Relaxed structures from a DFT study of an adlayer of OH on Pt(111)

They can include metastable forms and reference structures, such as a clean host or a free molecule. Learned potentials proposed many of the starting structures, and made any amorphous part.

A slab (H15O15Pt76), relaxed in rev-vdW-DF2 with the first 38 atoms held:
106
Lattice="12.1874 0 0 -6.0937 10.5546 0 0 0 22.5" pbc="T T F"
Pt 0 0 6
Pt 4.811 0.555 6
Pt 9.622 1.111 6
Pt 2.245 1.667 6
Pt 7.056 2.222 6
Pt -0.321 2.777 6
Pt 4.49 3.333 6
Pt 9.301 3.889 6
Pt 1.924 4.444 6
Pt 6.735 5 6
Pt -0.641 5.555 6
Pt 4.169 6.111 6
Pt -3.207 6.666 6
Pt 1.604 7.222 6
Pt 6.414 7.777 6
Pt -0.962 8.333 6
Pt 3.849 8.888 6
Pt -3.528 9.444 6
Pt 1.283 9.999 6
Pt 3.207 0.37 8.283
Pt 8.018 0.926 8.283
Pt 0.641 1.481 8.283
Pt 5.452 2.037 8.283
Pt 10.263 2.592 8.283
Pt 2.886 3.148 8.283
Pt 7.697 3.703 8.283
Pt 0.321 4.259 8.283
Pt 5.132 4.814 8.283
Pt -2.245 5.37 8.283
Pt 2.566 5.925 8.283
Pt 7.377 6.481 8.283
Pt 0 7.036 8.283
Pt 4.811 7.592 8.283
Pt -2.566 8.147 8.283
Pt 2.245 8.703 8.283
Pt -5.132 9.258 8.283
Pt -0.321 9.814 8.283
Pt 4.49 10.369 8.283
Pt 1.57 0.161 10.547
Pt 6.416 0.721 10.542
Pt 3.842 1.835 10.534
Pt 6.122 3.548 10.498
Pt 1.023 5.685 10.507
Pt -1.541 6.866 10.548
Pt -4.151 7.929 10.494
Pt 5.422 9.065 10.54
Pt -1.962 9.613 10.542
Pt 11.163 1.3 10.583
Pt 8.646 2.427 10.577
Pt 1.29 2.914 10.595
Pt -1.248 4.1 10.604
Pt 3.579 4.581 10.643
Pt 8.376 5.188 10.573
Pt 5.789 6.324 10.6
Pt 3.201 7.362 10.605
Pt 0.696 8.526 10.558
Pt 2.841 10.152 10.581
Pt 4.762 0.483 12.737
Pt 9.619 1.04 12.818
Pt 7.102 2.263 12.761
Pt 4.611 3.303 12.844
Pt 6.871 5.068 12.847
Pt -0.479 5.441 12.838
Pt -2.992 6.548 12.804
Pt 1.744 7.008 12.837
Pt 6.528 7.745 12.811
Pt -0.888 8.26 12.755
Pt 3.95 8.744 12.846
Pt -3.465 9.308 12.81
Pt 6.061 10.545 12.807
Pt 2.253 1.545 12.866
Pt -0.283 2.717 12.884
Pt 9.386 3.805 12.898
Pt 2.083 4.251 12.892
Pt 4.287 6.022 12.937
Pt 1.37 9.831 13.001
O 5.884 2.704 14.419
O 0.546 6.324 14.415
O -4.584 8.531 14.427
O 0.086 8.975 14.432
O 8.564 0.355 14.491
O 12.093 0.113 14.814
O 4.794 0.506 14.792
H 5.486 1.809 14.777
O 6.801 5.155 14.842
H 1.102 5.516 14.823
O -2.934 6.669 14.798
H -4.01 7.745 14.789
H -0.479 9.744 14.805
O 2.343 1.289 14.858
O -0.347 2.743 14.895
O 9.397 3.898 14.872
O 1.921 4.313 14.899
O 4.34 6.207 14.909
O 4.033 8.851 14.861
H 3.012 10.157 14.899
H 3.823 0.69 15.038
H 1.581 0.69 15.08
H -0.36 1.768 15.118
H -1.927 3.461 15.127
H 1.319 3.56 15.141
H 6.691 4.213 15.114
H -3.03 5.73 15.113
H 5.243 5.833 15.135
H 4.102 7.89 15.147
H 5.424 9.904 15.096

A slab (H15O15Pt76), relaxed in rev-vdW-DF2 with the first 38 atoms held:
106
Lattice="12.1874 0 0 -6.0937 10.5546 0 0 0 22.5" pbc="T T F"
Pt 0 0 6
Pt 4.811 0.555 6
Pt 9.622 1.111 6
Pt 2.245 1.667 6
Pt 7.056 2.222 6
Pt -0.321 2.777 6
Pt 4.49 3.333 6
Pt 9.301 3.889 6
Pt 1.924 4.444 6
Pt 6.735 5 6
Pt -0.641 5.555 6
Pt 4.169 6.111 6
Pt -3.207 6.666 6
Pt 1.604 7.222 6
Pt 6.414 7.777 6
Pt -0.962 8.333 6
Pt 3.849 8.888 6
Pt -3.528 9.444 6
Pt 1.283 9.999 6
Pt 3.207 0.37 8.283
Pt 8.018 0.926 8.283
Pt 0.641 1.481 8.283
Pt 5.452 2.037 8.283
Pt 10.263 2.592 8.283
Pt 2.886 3.148 8.283
Pt 7.697 3.703 8.283
Pt 0.321 4.259 8.283
Pt 5.132 4.814 8.283
Pt -2.245 5.37 8.283
Pt 2.566 5.925 8.283
Pt 7.377 6.481 8.283
Pt 0 7.036 8.283
Pt 4.811 7.592 8.283
Pt -2.566 8.147 8.283
Pt 2.245 8.703 8.283
Pt -5.132 9.258 8.283
Pt -0.321 9.814 8.283
Pt 4.49 10.369 8.283
Pt 6.442 0.74 10.538
Pt 3.839 1.839 10.527
Pt 6.122 3.53 10.463
Pt 8.404 5.206 10.521
Pt 0.998 5.693 10.502
Pt 5.763 6.313 10.531
Pt -1.931 9.633 10.53
Pt 1.583 0.156 10.584
Pt 11.18 1.284 10.606
Pt 8.664 2.433 10.577
Pt 1.269 2.918 10.596
Pt -1.25 4.096 10.608
Pt 3.567 4.581 10.588
Pt -1.563 6.886 10.569
Pt 3.188 7.365 10.606
Pt -4.173 7.947 10.568
Pt 0.692 8.54 10.558
Pt 5.435 9.061 10.591
Pt 2.859 10.161 10.574
Pt 4.813 0.569 12.726
Pt 6.843 5.067 12.703
Pt 9.662 1.047 12.83
Pt 7.118 2.337 12.767
Pt 4.619 3.377 12.809
Pt 2.072 4.301 12.85
Pt -0.528 5.451 12.836
Pt -3.091 6.627 12.844
Pt 1.7 7.026 12.822
Pt -0.909 8.28 12.755
Pt 3.919 8.789 12.847
Pt -3.453 9.398 12.848
Pt 2.284 1.623 12.863
Pt -0.284 2.71 12.913
Pt 9.375 3.853 12.883
Pt 4.28 6.073 12.897
Pt 6.498 7.765 12.875
Pt -6.045 10.515 12.875
Pt 1.35 9.88 12.968
O 5.912 2.902 14.391
O 0.49 6.313 14.436
O 0.066 9.021 14.417
O 8.522 0.422 14.456
O 4.902 0.653 14.776
H 5.54 2.003 14.766
H 1.019 5.541 14.844
O -3.025 6.605 14.805
O 3.776 8.847 14.837
O -3.32 9.329 14.803
H -0.477 9.805 14.789
O 0.087 0.022 14.868
O 2.386 1.591 14.873
O -0.449 2.71 14.904
O 9.351 3.946 14.862
O 2.128 4.38 14.877
O 4.237 6.148 14.906
O 6.48 7.787 14.858
H 2.934 10.202 14.886
H 3.949 0.778 15.058
H 1.697 0.918 15.123
H -1.998 3.463 15.125
H -2.935 5.641 15.072
H 3.743 7.9 15.137
H -3.36 8.373 15.072
H -0.401 1.756 15.168
H 2.019 3.439 15.172
H 3.621 5.416 15.173
H 5.87 7.067 15.151
H 6.157 9.626 15.156

A slab (H15O15Pt76), relaxed in rev-vdW-DF2 with the first 38 atoms held:
106
Lattice="12.1874 0 0 -6.0937 10.5546 0 0 0 22.5" pbc="T T F"
Pt 0 0 6
Pt 4.811 0.555 6
Pt 9.622 1.111 6
Pt 2.245 1.667 6
Pt 7.056 2.222 6
Pt -0.321 2.777 6
Pt 4.49 3.333 6
Pt 9.301 3.889 6
Pt 1.924 4.444 6
Pt 6.735 5 6
Pt -0.641 5.555 6
Pt 4.169 6.111 6
Pt -3.207 6.666 6
Pt 1.604 7.222 6
Pt 6.414 7.777 6
Pt -0.962 8.333 6
Pt 3.849 8.888 6
Pt -3.528 9.444 6
Pt 1.283 9.999 6
Pt 3.207 0.37 8.283
Pt 8.018 0.926 8.283
Pt 0.641 1.481 8.283
Pt 5.452 2.037 8.283
Pt 10.263 2.592 8.283
Pt 2.886 3.148 8.283
Pt 7.697 3.703 8.283
Pt 0.321 4.259 8.283
Pt 5.132 4.814 8.283
Pt -2.245 5.37 8.283
Pt 2.566 5.925 8.283
Pt 7.377 6.481 8.283
Pt 0 7.036 8.283
Pt 4.811 7.592 8.283
Pt -2.566 8.147 8.283
Pt 2.245 8.703 8.283
Pt -5.132 9.258 8.283
Pt -0.321 9.814 8.283
Pt 4.49 10.369 8.283
Pt 6.434 0.733 10.539
Pt 3.836 1.845 10.529
Pt 6.124 3.544 10.495
Pt 1.002 5.691 10.511
Pt 5.774 6.288 10.532
Pt -4.142 7.957 10.525
Pt 5.422 9.078 10.524
Pt -1.928 9.634 10.526
Pt 1.576 0.163 10.569
Pt 11.167 1.296 10.598
Pt 8.653 2.432 10.573
Pt 1.268 2.921 10.592
Pt -1.26 4.106 10.603
Pt 3.564 4.583 10.63
Pt 8.379 5.205 10.569
Pt -1.561 6.877 10.562
Pt 3.195 7.363 10.606
Pt 0.694 8.527 10.563
Pt 2.844 10.153 10.581
Pt 4.778 0.543 12.722
Pt 6.477 7.793 12.742
Pt -0.927 8.292 12.747
Pt 9.629 1.042 12.817
Pt 7.103 2.295 12.757
Pt 4.615 3.348 12.837
Pt 6.854 5.115 12.822
Pt -0.549 5.484 12.841
Pt 1.716 7.014 12.839
Pt 3.937 8.771 12.842
Pt -3.511 9.411 12.834
Pt 2.242 1.608 12.865
Pt -0.308 2.731 12.884
Pt 9.359 3.858 12.879
Pt 2.068 4.285 12.866
Pt 4.274 6.058 12.912
Pt -3.109 6.675 12.853
Pt 6.098 10.518 12.852
Pt 1.356 9.84 12.996
O 5.907 2.779 14.412
O 0.493 6.323 14.426
O 0.052 8.997 14.421
O 8.543 0.371 14.479
O 4.848 0.585 14.777
H 5.511 1.879 14.771
O 9.314 3.781 14.827
O 6.84 5.238 14.847
H 1.012 5.529 14.837
O -3.102 6.728 14.835
O -3.454 9.319 14.789
H -0.496 9.78 14.792
O 12.139 0.053 14.852
O 2.347 1.535 14.874
O -0.438 2.7 14.873
O 1.998 4.341 14.856
O 4.361 6.239 14.886
O 4.008 8.866 14.863
H 2.984 10.174 14.897
H -3.364 8.341 15.021
H 3.893 0.729 15.054
H 1.708 0.825 15.134
H -0.392 1.726 15.094
H 10.194 3.368 15.082
H 6.799 4.297 15.135
H 5.268 5.875 15.111
H 8.373 6.08 15.1
H 4.086 7.903 15.14
H 5.408 9.887 15.118
H 1.812 3.418 15.16

A slab (H15O15Pt76), relaxed in rev-vdW-DF2 with the first 38 atoms held:
106
Lattice="12.1874 0 0 -6.0937 10.5546 0 0 0 22.5" pbc="T T F"
Pt 0 0 6
Pt 4.811 0.555 6
Pt 9.622 1.111 6
Pt 2.245 1.667 6
Pt 7.056 2.222 6
Pt -0.321 2.777 6
Pt 4.49 3.333 6
Pt 9.301 3.889 6
Pt 1.924 4.444 6
Pt 6.735 5 6
Pt -0.641 5.555 6
Pt 4.169 6.111 6
Pt -3.207 6.666 6
Pt 1.604 7.222 6
Pt 6.414 7.777 6
Pt -0.962 8.333 6
Pt 3.849 8.888 6
Pt -3.528 9.444 6
Pt 1.283 9.999 6
Pt 3.207 0.37 8.283
Pt 8.018 0.926 8.283
Pt 0.641 1.481 8.283
Pt 5.452 2.037 8.283
Pt 10.263 2.592 8.283
Pt 2.886 3.148 8.283
Pt 7.697 3.703 8.283
Pt 0.321 4.259 8.283
Pt 5.132 4.814 8.283
Pt -2.245 5.37 8.283
Pt 2.566 5.925 8.283
Pt 7.377 6.481 8.283
Pt 0 7.036 8.283
Pt 4.811 7.592 8.283
Pt -2.566 8.147 8.283
Pt 2.245 8.703 8.283
Pt -5.132 9.258 8.283
Pt -0.321 9.814 8.283
Pt 4.49 10.369 8.283
Pt 1.563 0.173 10.526
Pt 6.442 0.732 10.54
Pt 3.842 1.831 10.518
Pt 6.12 3.543 10.496
Pt 0.996 5.686 10.504
Pt -4.173 7.935 10.519
Pt -1.905 9.62 10.476
Pt 11.161 1.291 10.602
Pt 8.652 2.435 10.59
Pt 1.268 2.916 10.593
Pt -1.264 4.1 10.607
Pt 3.559 4.568 10.634
Pt 8.366 5.198 10.589
Pt 5.775 6.301 10.589
Pt -1.575 6.873 10.564
Pt 3.195 7.35 10.598
Pt 0.699 8.525 10.566
Pt 5.424 9.059 10.563
Pt 2.854 10.153 10.578
Pt 4.772 0.496 12.711
Pt -3.49 9.396 12.715
Pt 9.654 1.025 12.833
Pt 2.261 1.581 12.847
Pt 7.108 2.279 12.765
Pt 4.587 3.3 12.833
Pt 6.848 5.069 12.839
Pt -0.541 5.463 12.84
Pt 1.7 7.016 12.819
Pt -0.932 8.29 12.753
Pt 3.935 8.741 12.83
Pt 6.126 10.491 12.846
Pt -0.304 2.686 12.904
Pt 9.379 3.839 12.904
Pt 2.032 4.263 12.88
Pt 4.244 6.007 12.909
Pt -3.069 6.652 12.867
Pt 6.518 7.763 12.85
Pt 1.363 9.852 12.99
O 5.866 2.69 14.406
O 0.5 6.34 14.405
O 0.069 8.988 14.418
O 8.567 0.37 14.481
O 4.784 0.506 14.773
O 2.376 1.351 14.838
H 5.471 1.786 14.762
O 6.756 5.104 14.826
H 1.053 5.529 14.813
O -3.089 6.722 14.845
O 6.668 7.925 14.825
O 3.845 8.777 14.805
H -0.492 9.759 14.798
O -0.366 2.694 14.92
O 9.414 3.95 14.875
O 1.877 4.332 14.885
O 4.269 6.149 14.876
H 2.998 10.16 14.896
O -5.982 10.542 14.853
H 3.813 0.713 15.015
H 1.589 0.762 15.047
H -1.936 3.472 15.138
H 1.301 3.565 15.143
H 6.615 4.16 15.081
H -3.014 5.767 15.119
H 5.195 5.847 15.112
H 7.514 7.444 15.066
H 4.005 7.83 15.102
H 6.281 9.578 15.113
H -0.35 1.739 15.181

A slab (H19O19Pt76), relaxed in rev-vdW-DF2 with the first 38 atoms held:
114
Lattice="12.1874 0 0 -6.0937 10.5546 0 0 0 22.5" pbc="T T F"
Pt 0 0 6
Pt 4.811 0.555 6
Pt 9.622 1.111 6
Pt 2.245 1.667 6
Pt 7.056 2.222 6
Pt -0.321 2.777 6
Pt 4.49 3.333 6
Pt 9.301 3.889 6
Pt 1.924 4.444 6
Pt 6.735 5 6
Pt -0.641 5.555 6
Pt 4.169 6.111 6
Pt -3.207 6.666 6
Pt 1.604 7.222 6
Pt 6.414 7.777 6
Pt -0.962 8.333 6
Pt 3.849 8.888 6
Pt -3.528 9.444 6
Pt 1.283 9.999 6
Pt 3.207 0.37 8.283
Pt 8.018 0.926 8.283
Pt 0.641 1.481 8.283
Pt 5.452 2.037 8.283
Pt 10.263 2.592 8.283
Pt 2.886 3.148 8.283
Pt 7.697 3.703 8.283
Pt 0.321 4.259 8.283
Pt 5.132 4.814 8.283
Pt -2.245 5.37 8.283
Pt 2.566 5.925 8.283
Pt 7.377 6.481 8.283
Pt 0 7.036 8.283
Pt 4.811 7.592 8.283
Pt -2.566 8.147 8.283
Pt 2.245 8.703 8.283
Pt -5.132 9.258 8.283
Pt -0.321 9.814 8.283
Pt 4.49 10.369 8.283
Pt 6.41 0.757 10.548
Pt 8.362 5.178 10.542
Pt 3.198 7.391 10.55
Pt 1.598 0.19 10.556
Pt 11.225 1.276 10.556
Pt 3.842 1.869 10.568
Pt 8.678 2.395 10.558
Pt 1.269 2.964 10.575
Pt 6.105 3.524 10.554
Pt -1.267 4.079 10.559
Pt 3.511 4.625 10.552
Pt 0.96 5.753 10.57
Pt 5.774 6.273 10.559
Pt -1.601 6.867 10.554
Pt -4.176 7.957 10.555
Pt 0.633 8.536 10.567
Pt 5.455 9.049 10.556
Pt -1.942 9.645 10.555
Pt 2.887 10.164 10.552
Pt 4.789 0.52 12.816
Pt 9.584 1.09 12.807
Pt 2.269 1.631 12.838
Pt 7.025 2.245 12.807
Pt -0.298 2.718 12.828
Pt 4.489 3.309 12.822
Pt 9.312 3.842 12.805
Pt 1.913 4.401 12.842
Pt 6.754 5.029 12.801
Pt -0.644 5.5 12.827
Pt 4.163 6.079 12.804
Pt -3.167 6.649 12.799
Pt 1.586 7.177 12.834
Pt 6.371 7.778 12.812
Pt -0.946 8.31 12.819
Pt 3.797 8.875 12.803
Pt -3.557 9.394 12.816
Pt 1.248 9.994 12.819
Pt 6.069 10.533 12.821
O 6.848 5.078 14.744
O 4.789 0.474 14.801
O 9.555 1.028 14.751
O 2.338 1.657 14.807
O 7.038 2.328 14.782
O -0.402 2.668 14.794
O 4.573 3.412 14.789
O 9.317 3.777 14.773
O 1.914 4.354 14.808
O -0.653 5.522 14.782
O 4.218 6.074 14.766
O -3.18 6.638 14.795
O 1.611 7.297 14.799
O 6.325 7.69 14.755
O -0.925 8.341 14.79
O 3.825 8.854 14.759
O -3.605 9.329 14.786
O 1.286 10.117 14.805
O 6.098 10.519 14.82
H 8.752 0.458 14.987
H -0.282 1.707 15.047
H 7.862 2.849 15.019
H 5.491 3.089 15.031
H 10.188 3.343 15.023
H 4.325 5.11 15.029
H 7.656 5.634 14.98
H 5.551 7.085 14.984
H -3.366 7.589 15.047
H 0.761 7.758 15.048
H 3.043 8.289 15.043
H -1.225 9.258 15.046
H -4.485 9.722 15.05
H 6.628 0.151 15.07
H 3.945 0.938 15.073
H 2.187 2.611 15.066
H 1.083 4.798 15.113
H -1.494 5.986 15.058
H 5.324 9.966 15.097

A slab (H19O19Pt76), relaxed in rev-vdW-DF2 with the first 38 atoms held:
114
Lattice="12.1874 0 0 -6.0937 10.5546 0 0 0 22.5" pbc="T T F"
Pt 0 0 6
Pt 4.811 0.555 6
Pt 9.622 1.111 6
Pt 2.245 1.667 6
Pt 7.056 2.222 6
Pt -0.321 2.777 6
Pt 4.49 3.333 6
Pt 9.301 3.889 6
Pt 1.924 4.444 6
Pt 6.735 5 6
Pt -0.641 5.555 6
Pt 4.169 6.111 6
Pt -3.207 6.666 6
Pt 1.604 7.222 6
Pt 6.414 7.777 6
Pt -0.962 8.333 6
Pt 3.849 8.888 6
Pt -3.528 9.444 6
Pt 1.283 9.999 6
Pt 3.207 0.37 8.283
Pt 8.018 0.926 8.283
Pt 0.641 1.481 8.283
Pt 5.452 2.037 8.283
Pt 10.263 2.592 8.283
Pt 2.886 3.148 8.283
Pt 7.697 3.703 8.283
Pt 0.321 4.259 8.283
Pt 5.132 4.814 8.283
Pt -2.245 5.37 8.283
Pt 2.566 5.925 8.283
Pt 7.377 6.481 8.283
Pt 0 7.036 8.283
Pt 4.811 7.592 8.283
Pt -2.566 8.147 8.283
Pt 2.245 8.703 8.283
Pt -5.132 9.258 8.283
Pt -0.321 9.814 8.283
Pt 4.49 10.369 8.283
Pt -1.277 4.083 10.549
Pt 1.596 0.176 10.551
Pt 6.421 0.751 10.558
Pt 11.217 1.293 10.55
Pt 3.86 1.834 10.566
Pt 8.659 2.42 10.559
Pt 1.285 2.938 10.56
Pt 6.089 3.533 10.558
Pt 3.519 4.617 10.554
Pt 8.324 5.192 10.553
Pt 0.979 5.732 10.563
Pt 5.754 6.304 10.559
Pt -1.595 6.844 10.559
Pt 3.212 7.412 10.556
Pt -4.171 7.958 10.552
Pt 0.649 8.521 10.572
Pt 5.453 9.069 10.554
Pt -1.925 9.618 10.563
Pt 2.893 10.187 10.553
Pt 12.13 0.031 12.814
Pt 4.824 0.571 12.838
Pt 9.559 1.144 12.807
Pt 2.231 1.673 12.823
Pt 7.025 2.288 12.822
Pt -0.34 2.779 12.806
Pt 4.473 3.322 12.817
Pt 9.3 3.899 12.808
Pt 1.889 4.43 12.821
Pt 6.747 5.067 12.82
Pt -0.641 5.588 12.819
Pt 4.179 6.089 12.818
Pt -3.187 6.679 12.81
Pt 1.61 7.204 12.825
Pt 6.4 7.841 12.811
Pt -0.977 8.357 12.827
Pt 3.8 8.88 12.819
Pt -3.533 9.475 12.812
Pt 1.257 9.994 12.815
O 12.082 0.079 14.785
O 4.912 0.449 14.817
O 9.526 1.128 14.753
O 2.297 1.631 14.794
O 7.023 2.375 14.795
O -0.381 2.791 14.801
O 4.468 3.319 14.81
O 9.303 3.946 14.802
O 1.809 4.345 14.765
O 6.709 5.152 14.761
O -0.55 5.625 14.764
O 4.081 6.013 14.778
O -3.131 6.641 14.78
O 1.653 7.15 14.8
O 6.477 7.799 14.77
O -1.052 8.322 14.786
O 3.848 8.931 14.782
O -3.615 9.489 14.79
O 1.34 10.096 14.791
H 8.675 0.639 14.989
H 3.114 2.151 15.044
H 7.784 2.974 15.039
H 1.033 3.746 14.995
H 4.218 5.051 15.023
H -2.986 5.678 15.024
H 6.651 6.131 14.997
H 0.249 6.195 14.998
H 2.492 6.641 15.024
H -1.799 7.689 15.016
H 7.242 8.399 15.021
H -1.533 10.098 15.039
H 5.183 10.106 15.046
H -3.788 10.445 15.038
H -0.294 1.827 15.058
H 5.385 3.009 15.067
H -2.023 3.511 15.063
H 2.911 8.934 15.098
H 0.456 10.485 15.063

A slab (H19O19Pt76), relaxed in rev-vdW-DF2 with the first 38 atoms held:
114
Lattice="12.1874 0 0 -6.0937 10.5546 0 0 0 22.5" pbc="T T F"
Pt 0 0 6
Pt 4.811 0.555 6
Pt 9.622 1.111 6
Pt 2.245 1.667 6
Pt 7.056 2.222 6
Pt -0.321 2.777 6
Pt 4.49 3.333 6
Pt 9.301 3.889 6
Pt 1.924 4.444 6
Pt 6.735 5 6
Pt -0.641 5.555 6
Pt 4.169 6.111 6
Pt -3.207 6.666 6
Pt 1.604 7.222 6
Pt 6.414 7.777 6
Pt -0.962 8.333 6
Pt 3.849 8.888 6
Pt -3.528 9.444 6
Pt 1.283 9.999 6
Pt 3.207 0.37 8.283
Pt 8.018 0.926 8.283
Pt 0.641 1.481 8.283
Pt 5.452 2.037 8.283
Pt 10.263 2.592 8.283
Pt 2.886 3.148 8.283
Pt 7.697 3.703 8.283
Pt 0.321 4.259 8.283
Pt 5.132 4.814 8.283
Pt -2.245 5.37 8.283
Pt 2.566 5.925 8.283
Pt 7.377 6.481 8.283
Pt 0 7.036 8.283
Pt 4.811 7.592 8.283
Pt -2.566 8.147 8.283
Pt 2.245 8.703 8.283
Pt -5.132 9.258 8.283
Pt -0.321 9.814 8.283
Pt 4.49 10.369 8.283
Pt 6.417 0.75 10.547
Pt -1.281 4.074 10.548
Pt 3.515 4.631 10.543
Pt 8.345 5.175 10.546
Pt 0.626 8.528 10.548
Pt 1.607 0.188 10.56
Pt 11.221 1.28 10.564
Pt 3.849 1.854 10.564
Pt 8.668 2.393 10.562
Pt 1.274 2.964 10.595
Pt 6.097 3.517 10.554
Pt 0.956 5.754 10.566
Pt 5.774 6.283 10.559
Pt -1.612 6.853 10.555
Pt 3.196 7.4 10.55
Pt -4.167 7.963 10.568
Pt 5.46 9.059 10.561
Pt -1.924 9.631 10.553
Pt 2.886 10.167 10.554
Pt 12.155 0.008 12.831
Pt 4.752 0.553 12.812
Pt 9.547 1.097 12.822
Pt 2.221 1.69 12.842
Pt 6.996 2.243 12.818
Pt -0.334 2.748 12.83
Pt 4.462 3.333 12.811
Pt 9.297 3.845 12.806
Pt 1.892 4.447 12.83
Pt 6.719 5.021 12.801
Pt -0.63 5.547 12.818
Pt 4.162 6.104 12.8
Pt -3.211 6.616 12.819
Pt 1.606 7.236 12.823
Pt 6.384 7.797 12.819
Pt -1.031 8.303 12.822
Pt 3.819 8.909 12.806
Pt -3.58 9.424 12.823
Pt 1.201 9.99 12.801
O 6.755 5.068 14.746
O 0.024 0.008 14.826
O 4.797 0.509 14.781
O 9.487 1.028 14.768
O 2.29 1.725 14.784
O 6.99 2.327 14.785
O -0.44 2.725 14.793
O 4.456 3.392 14.805
O 9.302 3.81 14.787
O 1.89 4.486 14.764
O -0.587 5.558 14.803
O 4.208 6.101 14.766
O -3.237 6.526 14.809
O 1.64 7.376 14.793
O 6.347 7.721 14.761
O -1.038 8.222 14.807
O 3.882 8.886 14.767
O -3.509 9.495 14.797
O 1.189 10.019 14.796
H 3.958 0.03 15.041
H 8.675 0.487 15.004
H 3.029 2.357 15.029
H 7.796 2.867 15.028
H 10.159 3.347 15.034
H 0.986 4.835 15.034
H 4.275 5.138 15.036
H 7.517 5.686 14.987
H -2.647 5.76 15.037
H -0.557 6.53 15.036
H 5.582 7.111 14.992
H 1.235 8.267 15.006
H 0.29 10.389 15.043
H -0.253 1.781 15.066
H 5.347 3.026 15.07
H -1.99 8.215 15.08
H 3.257 8.161 15.053
H -4.417 9.787 15.089
H 5.361 9.987 15.109

A slab (H19O19Pt76), relaxed in rev-vdW-DF2 with the first 38 atoms held:
114
Lattice="12.1874 0 0 -6.0937 10.5546 0 0 0 22.5" pbc="T T F"
Pt 0 0 6
Pt 4.811 0.555 6
Pt 9.622 1.111 6
Pt 2.245 1.667 6
Pt 7.056 2.222 6
Pt -0.321 2.777 6
Pt 4.49 3.333 6
Pt 9.301 3.889 6
Pt 1.924 4.444 6
Pt 6.735 5 6
Pt -0.641 5.555 6
Pt 4.169 6.111 6
Pt -3.207 6.666 6
Pt 1.604 7.222 6
Pt 6.414 7.777 6
Pt -0.962 8.333 6
Pt 3.849 8.888 6
Pt -3.528 9.444 6
Pt 1.283 9.999 6
Pt 3.207 0.37 8.283
Pt 8.018 0.926 8.283
Pt 0.641 1.481 8.283
Pt 5.452 2.037 8.283
Pt 10.263 2.592 8.283
Pt 2.886 3.148 8.283
Pt 7.697 3.703 8.283
Pt 0.321 4.259 8.283
Pt 5.132 4.814 8.283
Pt -2.245 5.37 8.283
Pt 2.566 5.925 8.283
Pt 7.377 6.481 8.283
Pt 0 7.036 8.283
Pt 4.811 7.592 8.283
Pt -2.566 8.147 8.283
Pt 2.245 8.703 8.283
Pt -5.132 9.258 8.283
Pt -0.321 9.814 8.283
Pt 4.49 10.369 8.283
Pt 6.397 0.757 10.547
Pt 11.208 1.273 10.547
Pt 6.092 3.525 10.544
Pt 3.469 4.607 10.538
Pt 8.38 5.173 10.54
Pt 5.828 6.284 10.517
Pt 3.156 7.395 10.542
Pt -4.16 7.967 10.55
Pt 5.438 9.049 10.54
Pt 1.579 0.183 10.553
Pt 3.817 1.866 10.571
Pt 8.669 2.391 10.557
Pt 1.245 2.955 10.591
Pt -1.261 4.09 10.572
Pt -1.591 6.863 10.568
Pt 0.614 8.532 10.607
Pt -1.949 9.649 10.555
Pt 2.87 10.155 10.562
Pt 0.966 5.759 10.665
Pt 4.366 6.091 12.607
Pt 4.736 0.551 12.824
Pt 9.527 1.049 12.806
Pt 6.985 2.26 12.805
Pt -0.375 2.644 12.836
Pt 4.433 3.326 12.788
Pt 9.301 3.817 12.809
Pt 6.803 5.009 12.805
Pt -3.174 6.633 12.818
Pt 6.416 7.76 12.815
Pt 3.745 8.813 12.801
Pt -3.601 9.39 12.831
Pt 1.166 10.05 12.848
Pt 5.992 10.48 12.825
Pt 2.197 1.537 12.862
Pt -0.659 5.493 12.876
Pt -1.054 8.358 12.854
Pt 1.774 4.198 12.992
Pt 1.402 7.346 13.031
O 2.743 5.878 13.801
O 4.474 3.464 14.731
O 6.784 5.054 14.747
O 4.734 0.521 14.811
O 9.516 0.992 14.756
O 2.308 1.529 14.838
O 6.982 2.37 14.775
O -0.51 2.613 14.816
O 9.273 3.755 14.778
O -0.736 5.502 14.828
H 2.583 5.572 14.764
O -3.229 6.616 14.814
O 6.29 7.668 14.767
O -1.077 8.408 14.839
O 3.841 8.702 14.798
O -3.662 9.31 14.806
O 1.21 10.221 14.833
O 5.999 10.496 14.828
H 8.649 0.527 14.998
H 7.815 2.882 15.01
H 5.399 3.204 15.004
H 10.118 3.268 15.029
O 1.724 4.098 15.021
H 7.557 5.642 15.015
O 1.389 7.569 14.995
H 5.336 7.867 14.995
H 6.52 0.22 15.088
H 3.855 0.949 15.065
H -0.34 1.657 15.064
H 2.136 2.478 15.123
H -1.604 5.938 15.072
H -3.381 7.573 15.067
H 2.931 8.434 15.117
H -1.353 9.343 15.065
H -4.557 9.659 15.069
H 5.122 10.117 15.09
H 0.489 7.969 15.193
H 0.771 4.206 15.263
